Relaxed point defects in AgAlZn2Te4 (I-42m)

Each is one defect in a periodic cell, named by the atoms that it adds and removes. Nearby atoms may have rearranged, and its site needn't be the most stable one. Unless it was free, the lattice is the bulk crystal's, which may come from another functional.

One Te vacancy (Ag6Al6Te23Zn12, charge +2), relaxed in r2SCAN:
47
Lattice="3.1188 -9.3563 -6.0944 3.1188 9.3563 -6.0944 9.3563 -3.1188 6.0944" pbc="T T T"
Zn 6.228 -3.129 -9.237
Zn 5.772 3.461 -8.751
Zn 9.713 -0.469 -8.728
Te 4.703 -4.695 -7.693
Te 4.7 1.418 -7.657
Te 7.663 -1.546 -7.642
Al 6.647 -5.844 -6.511
Ag 9.301 -3.172 -6.081
Ag 3.144 -3.051 -6.091
Al 6.263 0.03 -6.059
Ag 3.136 3.131 -6.124
Al 6.247 6.238 -6.059
Al 12.462 -0.009 -6.049
Te 13.932 -4.741 -4.514
Te 4.737 -1.462 -4.537
Te 10.943 -1.522 -4.548
Te 7.787 1.5 -4.547
Te 4.756 4.721 -4.542
Te 7.694 -4.79 -4.439
Zn 9.42 -6.319 -3.056
Zn 12.391 -3.146 -3.068
Zn 3.083 0.033 -3.113
Zn 6.323 3.127 -3.088
Zn 6.176 -3.063 -3.042
Zn 9.365 -0.013 -3.039
Te 10.864 -10.787 -1.561
Te 10.824 -4.648 -1.563
Te 1.692 -1.604 -1.564
Te 7.847 -1.63 -1.575
Te 4.684 1.587 -1.617
Te 10.869 1.625 -1.578
Te 7.864 4.635 -1.552
Te 7.855 -7.855 -1.535
Te 4.617 -4.626 -1.54
Ag 12.166 5.93 -0.329
Ag 6.252 -6.226 0.017
Al 9.337 -3.128 -0.018
Ag 6.3 0.015 -0.004
Al 9.364 3.109 -0.021
Te 10.837 -7.785 1.521
Te 4.694 -1.632 1.532
Te 10.854 -1.611 1.506
Te 7.891 1.604 1.543
Te 7.861 -4.612 1.56
Zn 9.381 -0.036 2.987
Zn 9.348 -6.191 3.063
Zn 6.285 -3.134 3.066

One Te vacancy (Ag6Al6Te23Zn12, charge -2), relaxed in r2SCAN:
47
Lattice="3.1188 -9.3563 -6.0944 3.1188 9.3563 -6.0944 9.3563 -3.1188 6.0944" pbc="T T T"
Zn 6.155 -3.041 -9.336
Zn 8.593 0.634 -8.763
Zn 6.702 2.464 -8.839
Te 4.73 -4.686 -7.861
Te 7.65 -1.585 -7.623
Te 4.616 1.389 -7.556
Al 6.022 -6.444 -6.319
Ag 9.358 -3.206 -6.101
Al 6.117 -0.152 -6.047
Ag 4.603 -7.828 -4.893
Te 14.047 -4.581 -4.771
Te 7.627 -4.87 -4.698
Te 10.979 -1.545 -4.571
Te 7.742 1.398 -4.625
Te 4.757 4.76 -4.611
Te 4.639 -1.639 -4.503
Zn 9.257 -6.269 -3.159
Zn 6.287 3.103 -3.177
Zn 6.259 -3.258 -3.115
Zn 12.486 -3.239 -3.116
Zn 9.361 -0.059 -3.077
Zn 3.064 -0.06 -3.029
Te 4.67 1.621 -1.741
Te 7.874 4.623 -1.665
Te 7.84 -7.913 -1.603
Te 4.605 -4.665 -1.575
Te 10.814 -4.705 -1.623
Te 7.826 -1.682 -1.607
Te 10.842 1.63 -1.631
Te 10.94 -10.914 -1.492
Te 1.538 -1.535 -1.447
Al 9.367 3.159 -0.054
Al 9.401 -9.373 -0.022
Ag 12.4 -6.398 -0.035
Ag 6.29 -6.242 -0.016
Al 9.335 -3.181 -0.049
Al 3.155 -3.06 -0.045
Ag 6.132 -0.067 -0.045
Ag 12.392 0.038 0.022
Te 7.821 1.622 1.444
Te 10.799 -1.661 1.525
Te 10.963 -8.071 1.647
Te 7.873 -4.627 1.584
Te 4.456 -1.508 1.611
Zn 9.518 -6.267 3.015
Zn 6.218 -2.96 2.988
Zn 9.265 -0.005 3.016

One Te vacancy (Ag6Al6Te23Zn12, charge +1, atomic moments summing to 0.5 μB), relaxed in r2SCAN:
47
Lattice="3.1188 -9.3563 -6.0944 3.1188 9.3563 -6.0944 9.3563 -3.1188 6.0944" pbc="T T T"
Zn 6.127 -3.182 -9.19
Zn 9.699 -0.448 -8.737
Zn 5.768 3.478 -8.71
Te 7.651 -1.547 -7.655
Te 4.692 1.408 -7.665
Te 4.7 -4.723 -7.615
Al 7.184 -5.294 -6.93
Ag 9.076 -3.44 -6.094
Al 6.263 0.017 -6.063
Ag 3.154 3.132 -6.107
Ag 3.155 -3.072 -6.047
Al 12.431 -0.068 -6.032
Al 6.206 6.228 -6.042
Te 10.859 -1.624 -4.616
Te 7.819 1.489 -4.584
Te 13.939 -4.729 -4.541
Te 4.75 -1.457 -4.513
Te 4.751 4.716 -4.501
Te 7.497 -4.967 -4.311
Zn 9.423 -6.233 -3.053
Zn 12.368 -3.154 -3.088
Zn 9.374 -0.051 -3.068
Zn 3.132 0.074 -3.073
Zn 6.304 3.015 -3.07
Zn 6.244 -3.044 -3.044
Te 10.846 -10.78 -1.583
Te 1.692 -1.611 -1.579
Te 4.666 1.603 -1.568
Te 10.87 1.599 -1.586
Te 7.879 4.596 -1.58
Te 7.897 -7.874 -1.532
Te 4.609 -4.588 -1.524
Te 10.849 -4.633 -1.513
Te 7.855 -1.597 -1.534
Ag 12.159 5.933 -0.375
Ag 6.273 -6.219 -0.026
Al 9.354 -3.101 0.005
Ag 6.287 0.055 0.024
Al 9.367 3.097 -0.026
Te 10.811 -7.827 1.533
Te 4.67 -1.626 1.523
Te 10.859 -1.594 1.545
Te 7.859 -4.606 1.556
Te 7.888 1.635 1.571
Zn 9.411 0.026 3.03
Zn 9.342 -6.198 3.061
Zn 6.263 -3.125 3.052

One Te vacancy (Ag6Al6Te23Zn12, charge -3, atomic moments summing to 0.5 μB), loosely relaxed in r2SCAN:
47
Lattice="3.1188 -9.3563 -6.0944 3.1188 9.3563 -6.0944 9.3563 -3.1188 6.0944" pbc="T T T"
Zn 6.306 2.586 -9.269
Zn 6.21 -3.047 -9.216
Te 4.823 -4.739 -7.764
Te 7.725 -1.425 -7.75
Te 4.581 1.4 -7.518
Al 5.999 -6.633 -6.159
Ag 9.253 -3.151 -6.135
Al 6.173 -0.133 -6.097
Ag 4.004 -7.891 -5.377
Te 7.624 -4.918 -4.675
Te 14.053 -4.629 -4.694
Te 10.996 -1.547 -4.583
Te 7.752 1.425 -4.611
Te 4.795 4.767 -4.574
Te 4.712 -1.63 -4.508
Zn 9.239 -6.315 -3.094
Zn 6.251 -3.312 -3.08
Zn 12.488 -3.223 -3.076
Zn 9.378 -0.055 -3.091
Zn 6.288 3.1 -3.119
Zn 5.228 -8.269 -3.047
Zn 3.131 -0.075 -3.002
Te 7.824 -8.008 -1.664
Te 4.714 1.585 -1.673
Te 4.568 -4.754 -1.628
Te 10.833 -4.729 -1.606
Te 7.878 -1.719 -1.616
Te 10.845 1.636 -1.592
Te 7.889 4.623 -1.596
Te 11.031 -10.922 -1.396
Te 1.611 -1.514 -1.368
Ag 6.322 -6.279 -0.073
Al 9.422 -9.32 -0.016
Ag 12.464 -6.396 -0.03
Al 9.385 -3.186 -0.026
Al 3.26 -3.116 -0.034
Ag 6.217 -0.108 -0.031
Al 9.369 3.138 0.007
Ag 12.409 0.059 0.076
Te 7.85 1.59 1.513
Te 7.898 -4.657 1.57
Te 10.827 -1.672 1.576
Te 4.588 -1.603 1.616
Te 10.916 -7.952 1.696
Zn 6.305 -3.02 3.03
Zn 9.503 -6.181 3.115
Zn 9.331 0.01 3.094

One Al vacancy (Ag6Al5Te24Zn12, charge -3), loosely relaxed in r2SCAN:
47
Lattice="3.1188 -9.3563 -6.0944 3.1188 9.3563 -6.0944 9.3563 -3.1188 6.0944" pbc="T T T"
Ag 6.224 0.009 -12.136
Zn 6.417 -3.065 -9.102
Zn 9.276 -0.149 -9.109
Zn 6.077 3.046 -9.086
Te 4.77 -4.703 -7.652
Te 7.636 -1.394 -7.598
Te 4.827 1.392 -7.591
Ag 9.268 -3.053 -6.199
Ag 3.19 3.041 -6.186
Al 6.239 -6.248 -6.098
Al 12.431 0.022 -6.102
Al 6.243 6.175 -6.1
Ag 3.188 -3.03 -6.009
Ag 9.3 3.046 -5.979
Te 10.926 -1.468 -4.563
Te 4.842 -1.396 -4.604
Te 7.631 1.389 -4.617
Te 4.747 -7.712 -4.516
Te 7.716 -4.717 -4.537
Te 13.967 -4.741 -4.483
Te 4.768 4.684 -4.536
Zn 6.07 -3.067 -3.1
Zn 3.203 -0.152 -3.091
Zn 9.28 0.14 -3.117
Zn 6.394 3.04 -3.108
Zn 9.339 -6.21 -3.041
Zn 12.523 -2.942 -3.013
Zn 12.481 3.103 -3.043
Zn 9.355 6.226 -3.048
Te 10.856 -10.834 -1.56
Te 7.827 -7.862 -1.594
Te 4.6 -4.676 -1.565
Te 10.875 -4.593 -1.577
Te 7.873 -1.644 -1.596
Te 4.607 1.637 -1.586
Te 1.609 -1.635 -1.522
Te 10.863 1.623 -1.534
Te 7.867 4.633 -1.531
Ag 6.26 0.011 -0.052
Al 9.369 -3.101 -0.019
Al 9.393 3.154 0.013
Te 10.847 -7.834 1.513
Te 7.87 -4.615 1.549
Te 4.638 -1.638 1.519
Te 10.879 -1.643 1.574
Te 7.87 1.63 1.556
Zn 9.416 0.013 3.054

One Al vacancy (Ag6Al5Te24Zn12, charge -2, atomic moments summing to 0.7 μB), relaxed in r2SCAN:
47
Lattice="3.1188 -9.3563 -6.0944 3.1188 9.3563 -6.0944 9.3563 -3.1188 6.0944" pbc="T T T"
Ag 6.222 0.016 -12.157
Zn 6.354 -3.065 -9.13
Zn 9.29 -0.094 -9.125
Zn 6.151 3.05 -9.117
Te 4.762 -4.692 -7.649
Te 7.591 -1.343 -7.627
Te 4.854 1.355 -7.641
Ag 9.258 -3.032 -6.172
Al 6.254 -6.233 -6.112
Ag 3.21 3.025 -6.146
Al 6.24 6.186 -6.096
Ag 3.182 -3.033 -5.991
Ag 9.301 3.047 -5.985
Te 10.931 -1.461 -4.554
Te 4.844 -1.388 -4.608
Te 7.64 1.393 -4.611
Te 4.758 -7.715 -4.543
Te 7.712 -4.701 -4.536
Te 13.961 -4.736 -4.513
Te 4.774 4.691 -4.517
Zn 6.071 -3.057 -3.091
Zn 3.203 -0.158 -3.083
Zn 9.275 0.131 -3.097
Zn 6.382 3.021 -3.087
Zn 9.347 -6.21 -3.049
Zn 12.494 -3.021 -3.034
Zn 12.481 3.107 -3.037
Zn 9.36 6.23 -3.047
Te 10.86 -10.829 -1.568
Te 7.832 -7.849 -1.589
Te 4.607 -4.67 -1.555
Te 10.868 -4.607 -1.559
Te 7.87 -1.645 -1.592
Te 4.608 1.627 -1.582
Te 1.608 -1.635 -1.521
Te 10.88 1.601 -1.528
Te 7.854 4.642 -1.532
Al 9.327 -9.333 -0.012
Al 9.36 -3.101 -0.006
Ag 6.256 0.002 -0.048
Al 9.376 3.134 0.014
Te 10.854 -7.848 1.537
Te 4.629 -1.631 1.535
Te 7.865 -4.622 1.555
Te 10.888 -1.653 1.577
Te 7.865 1.62 1.556
Zn 9.421 0.018 3.05

One interstitial Te atom (Ag6Al6Te25Zn12, charge -2), loosely relaxed in r2SCAN:
49
Lattice="3.1188 -9.3563 -6.0944 3.1188 9.3563 -6.0944 9.3563 -3.1188 6.0944" pbc="T T T"
Zn 6.263 -3.136 -9.198
Te 4.748 -4.805 -7.759
Te 4.758 1.462 -7.768
Te 7.77 -1.501 -7.71
Al 6.239 -6.36 -6.256
Ag 9.442 -3.157 -6.192
Al 6.258 -0.001 -6.17
Ag 3.159 3.067 -6.129
Al 6.275 6.179 -6.082
Te 7.584 -4.7 -4.791
Te 4.682 -1.592 -4.806
Te 4.75 -7.764 -4.601
Te 14.004 -4.819 -4.618
Te 11.022 -1.498 -4.628
Te 7.739 1.499 -4.596
Te 4.788 4.679 -4.525
Te 10.829 -6.968 -3.916
Zn 6.031 -3.233 -3.386
Zn 6.269 -9.33 -3.076
Zn 3.119 -6.254 -3.124
Zn 12.465 -3.205 -3.141
Zn 9.276 -0.13 -3.08
Zn 6.293 3.068 -3.019
Zn 9.42 6.178 -3.019
Zn 3.499 -0.29 -2.864
Zn 8.948 -5.679 -2.832
Te 7.673 -1.895 -2.003
Te 10.901 1.592 -1.666
Te 10.896 -10.839 -1.592
Te 4.608 -4.653 -1.629
Te 7.955 4.504 -1.553
Te 7.795 -7.784 -1.525
Te 1.683 -1.701 -1.544
Te 10.744 -4.315 -1.448
Te 4.835 1.493 -1.437
Ag 12.33 -6.255 -0.294
Al 9.382 -9.33 -0.082
Ag 6.26 -6.098 0.088
Al 9.419 -2.632 0.073
Al 9.265 2.842 0.12
Te 8.702 -0.193 0.588
Ag 6.06 0.573 0.824
Te 10.888 -7.836 1.473
Te 7.984 -4.453 1.505
Te 4.631 -1.675 1.606
Te 11.432 -1.891 1.794
Zn 9.347 -6.223 2.957
Zn 9.678 -0.302 2.953
Ag 9.359 -3.164 6.051

One interstitial Te atom (Ag6Al6Te25Zn12, charge -1, atomic moments summing to 0.6 μB), loosely relaxed in r2SCAN:
49
Lattice="3.1188 -9.3563 -6.0944 3.1188 9.3563 -6.0944 9.3563 -3.1188 6.0944" pbc="T T T"
Ag 6.269 -0.095 -12.09
Zn 6.262 -3.145 -9.128
Te 7.773 -1.485 -7.678
Te 4.763 1.502 -7.715
Te 4.771 -4.774 -7.642
Al 6.283 -6.309 -6.132
Ag 9.397 -3.136 -6.123
Al 6.267 0.023 -6.143
Ag 3.147 3.123 -6.127
Al 6.245 6.19 -6.044
Te 10.304 -6.973 -4.906
Te 4.749 -1.598 -4.729
Te 7.652 -4.703 -4.606
Te 10.993 -1.472 -4.566
Te 7.753 1.544 -4.594
Te 4.776 -7.75 -4.532
Te 13.948 -4.801 -4.484
Te 4.744 4.706 -4.511
Zn 6.069 -3.225 -3.252
Zn 3.135 -6.23 -3.077
Zn 12.442 -3.13 -3.065
Zn 9.312 0.002 -3.087
Zn 6.295 -9.327 -3.039
Zn 6.303 3.137 -3.041
Zn 3.395 -0.331 -2.905
Zn 9.233 -5.934 -2.808
Te 7.793 -1.817 -1.952
Te 7.938 4.751 -1.707
Te 4.609 -4.633 -1.561
Te 4.673 1.594 -1.618
Te 10.835 1.64 -1.579
Te 10.928 -10.906 -1.46
Te 7.892 -7.835 -1.518
Te 1.644 -1.696 -1.508
Te 10.799 -4.403 -1.447
Ag 6.134 -0.321 -0.322
Ag 12.357 -6.261 -0.158
Al 9.414 -9.36 -0.001
Ag 6.312 -6.139 0.032
Al 9.291 3.199 -0.046
Al 9.35 -2.703 0.127
Te 8.673 -0.188 0.979
Te 7.958 -4.494 1.525
Te 4.611 -1.603 1.541
Te 10.87 -7.832 1.556
Te 11.391 -1.906 1.701
Zn 9.318 -6.224 3.023
Zn 6.346 -3.022 2.974
Zn 9.8 -0.412 3.227

One interstitial Te atom (Ag6Al6Te25Zn12, charge -3, atomic moments summing to 0.5 μB), relaxed in r2SCAN:
49
Lattice="3.1188 -9.3563 -6.0944 3.1188 9.3563 -6.0944 9.3563 -3.1188 6.0944" pbc="T T T"
Zn 6.235 -3.123 -9.225
Zn 9.366 -0.023 -9.147
Te 4.784 1.483 -7.765
Te 4.818 -4.82 -7.735
Te 7.742 -1.536 -7.688
Al 6.286 -6.388 -6.23
Ag 9.465 -3.19 -6.219
Al 6.258 0.007 -6.161
Ag 3.151 3.09 -6.153
Te 4.66 -1.588 -4.824
Te 7.642 -4.74 -4.749
Te 11.052 -1.515 -4.672
Te 4.758 -7.802 -4.611
Te 13.932 -4.855 -4.613
Te 7.726 1.504 -4.579
Te 4.795 4.698 -4.539
Te 10.828 -7.095 -3.596
Zn 6.07 -3.201 -3.422
Zn 3.141 -6.258 -3.152
Zn 12.492 -3.173 -3.144
Zn 9.366 -0.101 -3.108
Zn 6.297 3.102 -3.007
Zn 9.381 6.179 -3.049
Zn 3.468 -0.279 -2.877
Zn 8.929 -5.728 -2.725
Te 7.693 -1.835 -2.053
Te 4.613 -4.616 -1.663
Te 10.964 1.589 -1.739
Te 10.906 -10.862 -1.623
Te 1.66 -1.701 -1.565
Te 7.987 4.491 -1.557
Te 7.691 -7.816 -1.454
Te 10.737 -4.231 -1.44
Te 4.863 1.474 -1.436
Ag 12.323 -6.237 -0.386
Al 9.395 -9.338 -0.127
Al 3.153 -3.152 -0.009
Ag 12.423 6.148 -0.023
Ag 6.204 -6.045 0.119
Al 9.397 -2.608 0.101
Al 9.153 2.671 0.199
Te 8.705 -0.168 0.53
Ag 6.084 0.68 0.883
Te 10.94 -7.85 1.398
Te 7.99 -4.464 1.51
Te 4.638 -1.627 1.554
Te 11.421 -1.836 1.81
Zn 9.374 -6.278 2.901
Zn 9.618 -0.205 2.936

One interstitial Al atom (Ag6Al7Te24Zn12, charge +3), relaxed in r2SCAN:
49
Lattice="3.1188 -9.3563 -6.0944 3.1188 9.3563 -6.0944 9.3563 -3.1188 6.0944" pbc="T T T"
Zn 6.266 -3.106 -9.158
Zn 6.256 3.069 -9.065
Te 7.72 -1.475 -7.679
Te 4.834 -4.724 -7.611
Te 4.671 1.534 -7.61
Ag 3.148 -3.184 -6.066
Ag 9.346 -3.039 -6.119
Al 6.238 0.032 -6.14
Ag 9.391 3.076 -6.092
Al 6.253 6.238 -6.075
Ag 3.121 -9.283 -6.041
Al 6.255 -6.256 -6.024
Te 4.709 -1.453 -4.576
Te 11.012 -1.512 -4.56
Te 7.695 1.532 -4.56
Te 4.706 4.742 -4.567
Te 4.757 -7.729 -4.485
Te 7.753 -4.659 -4.541
Te 14.012 -4.693 -4.516
Zn 9.374 0.027 -3.284
Zn 5.976 -3.261 -3.222
Zn 6.241 -9.399 -3.084
Zn 12.503 -3.095 -3.057
Zn 6.24 3.172 -3.077
Zn 9.06 -6.04 -2.779
Zn 3.437 -0.122 -2.753
Te 10.927 -4.677 -1.561
Te 7.991 -1.66 -1.601
Te 10.755 1.686 -1.606
Te 7.818 4.699 -1.59
Te 10.843 -10.866 -1.536
Te 7.832 -7.921 -1.546
Te 4.622 -4.644 -1.505
Te 1.644 -1.542 -1.493
Te 4.754 1.677 -1.459
Al 9.38 -9.344 0.012
Al 9.388 -3.28 0.013
Ag 6.427 -0.018 0.035
Al 9.373 0.027 0.015
Ag 12.334 0.041 0.004
Al 9.351 3.319 -0.015
Te 4.665 -1.596 1.518
Te 10.922 -7.915 1.58
Te 7.84 -4.664 1.589
Te 10.767 -1.632 1.604
Te 7.991 1.67 1.609
Zn 9.672 -6.057 2.846
Zn 6.233 -3.079 3.035
Zn 9.383 0.025 3.3

Te in place of one Ag atom (Ag5Al6Te25Zn12, charge +3), loosely relaxed in r2SCAN:
48
Lattice="3.1188 -9.3563 -6.0944 3.1188 9.3563 -6.0944 9.3563 -3.1188 6.0944" pbc="T T T"
Zn 6.346 -3.173 -9.098
Zn 9.417 -0.103 -9.052
Zn 6.124 3.174 -9.067
Te 4.727 -4.692 -7.653
Te 4.722 1.491 -7.653
Te 7.728 -1.501 -7.638
Al 6.305 -6.172 -6.201
Ag 9.31 -3.155 -6.081
Ag 3.116 -3.077 -6.087
Al 6.225 0.005 -6.089
Al 12.384 0.055 -6.002
Al 6.307 6.16 -5.984
Te 7.736 1.503 -4.567
Te 4.835 -7.629 -4.456
Te 13.862 -4.851 -4.462
Te 7.693 -4.754 -4.497
Te 4.738 -1.5 -4.536
Te 10.915 -1.517 -4.543
Te 4.73 4.692 -4.534
Zn 9.367 -6.213 -3.057
Zn 9.304 -0.006 -3.073
Zn 3.201 0.083 -3.103
Zn 6.252 3.082 -3.075
Zn 12.38 3.053 -3.106
Zn 9.301 6.142 -3.095
Zn 6.233 -3.078 -3.028
Zn 12.386 -3.027 -2.99
Te 10.725 -10.697 -1.658
Te 7.865 -7.844 -1.576
Te 4.608 -4.61 -1.574
Te 10.849 -4.617 -1.557
Te 1.767 -1.759 -1.635
Te 7.852 -1.608 -1.55
Te 10.855 1.567 -1.585
Te 7.809 4.623 -1.572
Te 4.662 1.608 -1.547
Al 9.307 3.06 -0.138
Ag 6.231 -6.231 0.002
Al 9.35 -3.109 -0.015
Ag 6.286 0.017 0.021
Ag 12.465 -0.015 0.002
Te 10.861 -7.833 1.541
Te 7.86 -4.615 1.55
Te 4.654 -1.6 1.563
Te 10.862 -1.635 1.558
Te 7.891 1.661 1.569
Zn 9.473 0.064 2.96
Te 9.358 -3.116 6.086

Te in place of one Ag atom (Ag5Al6Te25Zn12, charge +1), loosely relaxed in r2SCAN:
48
Lattice="3.1188 -9.3563 -6.0944 3.1188 9.3563 -6.0944 9.3563 -3.1188 6.0944" pbc="T T T"
Zn 6.152 -3.106 -9.19
Zn 9.389 -0.132 -9.046
Zn 6.076 3.14 -9.043
Te 7.697 -1.543 -7.663
Te 4.721 -4.719 -7.642
Te 4.691 1.445 -7.634
Al 6.294 -6.168 -6.132
Ag 3.106 -3.108 -6.072
Ag 9.374 -3.086 -6.098
Al 6.261 -0.002 -6.102
Ag 9.323 3.111 -6.066
Al 12.369 0.028 -5.997
Al 6.255 6.126 -5.997
Te 13.959 -4.73 -4.58
Te 4.779 -1.515 -4.562
Te 7.773 -4.704 -4.527
Te 10.953 -1.525 -4.472
Te 7.732 1.48 -4.514
Te 4.694 4.692 -4.497
Te 4.876 -7.585 -4.387
Zn 12.469 -3.223 -3.05
Zn 3.211 0.045 -3.13
Zn 9.296 6.16 -3.051
Zn 9.346 -6.247 -3.044
Zn 6.239 -3.135 -3.042
Zn 9.329 -0.024 -3.014
Zn 12.361 3.046 -3.039
Zn 6.237 3.097 -3.037
Te 10.665 -10.652 -1.688
Te 1.831 -1.807 -1.7
Te 4.597 -4.657 -1.562
Te 7.814 -7.859 -1.544
Te 10.823 -4.648 -1.536
Te 7.829 -1.643 -1.537
Te 4.625 1.611 -1.544
Te 10.814 1.588 -1.513
Te 7.829 4.604 -1.543
Te 0.559 0.536 -0.529
Al 9.338 -3.136 0.003
Ag 6.223 -0.024 0.009
Ag 12.453 -0.035 0.012
Al 9.336 3.131 0.031
Te 7.814 1.629 1.534
Te 10.822 -7.847 1.564
Te 7.841 -4.627 1.585
Te 4.61 -1.647 1.559
Te 10.826 -1.642 1.577
Zn 9.388 0.087 2.982

Te in place of one Ag atom (Ag5Al6Te25Zn12, charge +2, atomic moments summing to 0.6 μB), loosely relaxed in r2SCAN:
48
Lattice="3.1188 -9.3563 -6.0944 3.1188 9.3563 -6.0944 9.3563 -3.1188 6.0944" pbc="T T T"
Zn 6.21 3.124 -9.151
Zn 6.376 -3.174 -9.057
Zn 9.365 -0.021 -9.139
Te 4.756 -4.694 -7.626
Te 7.76 -1.47 -7.641
Te 4.754 1.522 -7.643
Al 6.274 -6.213 -6.122
Ag 3.129 -3.071 -6.077
Ag 9.337 -3.125 -6.082
Al 6.249 0.017 -6.084
Al 12.368 0.091 -6.027
Al 6.325 6.138 -6.023
Te 4.761 -7.711 -4.547
Te 7.722 -4.727 -4.519
Te 4.766 -1.489 -4.532
Te 10.934 -1.49 -4.527
Te 7.747 1.517 -4.532
Te 4.744 4.701 -4.528
Te 13.833 -4.874 -4.387
Zn 9.357 -6.201 -3.056
Zn 3.222 0.093 -3.096
Zn 12.446 3.061 -3.098
Zn 9.309 6.204 -3.089
Zn 6.249 -3.099 -3.025
Zn 9.33 0.012 -3.037
Zn 6.255 3.103 -3.039
Zn 12.397 -2.993 -2.947
Te 10.686 -10.636 -1.674
Te 1.834 -1.793 -1.678
Te 7.828 -7.811 -1.588
Te 4.645 -4.653 -1.585
Te 10.869 1.608 -1.558
Te 7.847 4.637 -1.556
Te 10.85 -4.605 -1.543
Te 7.86 -1.61 -1.544
Te 4.661 1.626 -1.529
Te 12.137 5.903 -0.322
Al 9.296 3.058 -0.067
Ag 6.254 -6.212 0.034
Al 9.352 -3.103 0.011
Ag 6.26 -0.01 0.018
Ag 12.466 -0.011 0.012
Te 10.868 -7.847 1.529
Te 7.878 -4.599 1.591
Te 4.621 -1.612 1.55
Te 10.86 -1.619 1.584
Te 7.846 1.626 1.574
Zn 9.463 0.091 2.998

Ag in place of one Te atom (Ag7Al6Te23Zn12, charge -1), relaxed in r2SCAN:
48
Lattice="3.1188 -9.3563 -6.0944 3.1188 9.3563 -6.0944 9.3563 -3.1188 6.0944" pbc="T T T"
Zn 6.199 -2.984 -9.278
Zn 6.803 2.502 -8.48
Zn 8.767 0.584 -8.438
Te 4.701 -4.619 -7.852
Te 7.673 -1.593 -7.494
Te 4.652 1.406 -7.477
Al 5.976 -6.458 -6.463
Ag 9.337 -3.263 -5.971
Al 6.133 -0.134 -5.957
Al 12.581 0.022 -5.962
Ag 3.081 3.206 -6.022
Te 7.531 -4.958 -4.653
Te 14.096 -4.534 -4.725
Te 7.756 1.433 -4.562
Te 4.642 -1.651 -4.481
Te 10.989 -1.535 -4.514
Te 4.774 4.812 -4.542
Ag 5.054 -7.463 -4.375
Zn 9.287 -6.246 -3.137
Zn 6.257 -3.25 -3.085
Zn 12.515 -3.2 -3.078
Zn 6.312 3.159 -3.132
Zn 3.111 -0.035 -3.049
Zn 9.373 -0.035 -3.026
Te 4.705 1.62 -1.733
Te 10.884 -10.802 -1.555
Te 10.832 -4.674 -1.602
Te 7.827 -1.669 -1.588
Te 10.857 1.647 -1.576
Te 7.886 4.666 -1.601
Te 7.965 -7.859 -1.454
Te 1.604 -1.573 -1.484
Te 4.64 -4.562 -1.433
Ag 0.906 0.978 -0.534
Ag 12.351 -6.388 0.013
Ag 6.302 -6.23 0.044
Al 9.352 -3.148 -0.032
Ag 6.152 -0.065 -0.011
Al 9.41 3.209 -0.017
Al 3.191 -2.981 0.094
Te 7.825 1.671 1.433
Te 10.824 -1.627 1.541
Te 7.894 -4.589 1.621
Te 4.472 -1.413 1.721
Te 11.013 -8.042 1.772
Zn 9.458 -6.281 3.019
Zn 6.199 -2.991 2.98
Zn 9.286 0.074 2.963

Ag in place of one Te atom (Ag7Al6Te23Zn12, charge -3), relaxed in r2SCAN:
48
Lattice="3.1188 -9.3563 -6.0944 3.1188 9.3563 -6.0944 9.3563 -3.1188 6.0944" pbc="T T T"
Zn 5.632 1.797 -10.075
Zn 6.204 -2.993 -9.261
Zn 9.075 0.279 -9.085
Te 4.75 -4.62 -7.815
Te 7.719 -1.582 -7.576
Te 4.64 1.381 -7.499
Al 5.897 -6.491 -6.247
Ag 3.104 3.203 -6.052
Ag 9.336 -3.201 -5.974
Al 6.2 -0.101 -6.046
Ag 4.042 -8.238 -5.943
Te 14.004 -4.592 -4.692
Te 7.605 -4.921 -4.596
Te 7.779 1.456 -4.581
Te 4.803 4.807 -4.576
Te 11.065 -1.537 -4.504
Te 4.737 -1.584 -4.449
Ag 5.081 -6.889 -3.77
Zn 9.429 -0.007 -3.073
Zn 6.305 3.143 -3.123
Zn 9.198 -6.342 -3.011
Zn 6.281 -3.247 -2.998
Zn 12.466 -3.243 -2.968
Zn 3.16 0.004 -2.998
Te 4.633 -4.721 -1.605
Te 7.901 -1.628 -1.579
Te 4.692 1.693 -1.648
Te 10.86 1.695 -1.566
Te 7.881 4.667 -1.586
Te 10.992 -10.873 -1.509
Te 10.782 -4.719 -1.548
Te 7.988 -8.023 -1.387
Te 1.618 -1.401 -1.331
Al 3.249 -3.091 -0.057
Ag 12.447 -6.335 0.038
Ag 6.342 -6.236 -0.022
Al 9.38 -3.119 0.003
Ag 6.188 -0.037 -0.042
Al 9.342 3.162 0.02
Al 9.634 -9.318 0.197
Te 7.8 1.64 1.515
Te 7.854 -4.551 1.592
Te 10.856 -1.603 1.569
Te 4.537 -1.519 1.617
Te 10.958 -7.796 1.866
Zn 6.242 -2.955 3.038
Zn 9.308 0.063 3.032
Zn 9.439 -6.05 3.131

Ag in place of one Te atom (Ag7Al6Te23Zn12, charge -2, atomic moments summing to 0.6 μB), loosely relaxed in r2SCAN:
48
Lattice="3.1188 -9.3563 -6.0944 3.1188 9.3563 -6.0944 9.3563 -3.1188 6.0944" pbc="T T T"
Zn 6.154 2.188 -9.591
Zn 6.185 -3 -9.291
Zn 9.102 0.117 -9.048
Te 4.729 -4.615 -7.842
Te 7.677 -1.589 -7.578
Te 4.622 1.387 -7.531
Al 5.852 -6.614 -6.498
Ag 9.29 -3.218 -5.998
Al 6.175 -0.086 -6.04
Ag 3.927 -8.165 -5.836
Te 14.021 -4.554 -4.695
Te 7.526 -4.963 -4.575
Te 7.777 1.467 -4.612
Te 4.781 4.815 -4.581
Te 4.703 -1.598 -4.493
Te 10.986 -1.542 -4.497
Ag 5.55 -6.973 -3.97
Zn 6.311 3.159 -3.169
Zn 9.367 -0.005 -3.052
Zn 9.239 -6.303 -3.041
Zn 6.227 -3.231 -2.997
Zn 12.44 -3.24 -3
Zn 3.129 -0.021 -3.042
Te 4.735 1.642 -1.74
Te 4.562 -4.666 -1.576
Te 7.856 -1.643 -1.57
Te 10.842 1.677 -1.565
Te 7.855 4.654 -1.568
Te 10.79 -4.714 -1.536
Te 10.979 -10.838 -1.418
Te 7.916 -7.952 -1.442
Te 1.617 -1.417 -1.348
Ag 12.42 -6.372 0.037
Ag 6.309 -6.168 -0.036
Al 3.232 -3.055 -0.015
Al 9.356 -3.124 0.007
Ag 6.183 -0.02 -0.026
Ag 12.44 0.078 0.041
Al 9.362 3.18 0.018
Al 9.467 -9.312 0.146
Te 7.815 1.654 1.511
Te 7.881 -4.58 1.628
Te 10.829 -1.607 1.564
Te 4.586 -1.527 1.665
Te 10.944 -7.922 1.8
Zn 9.292 0.056 3.04
Zn 6.275 -3.007 3.116
Zn 9.477 -6.129 3.163
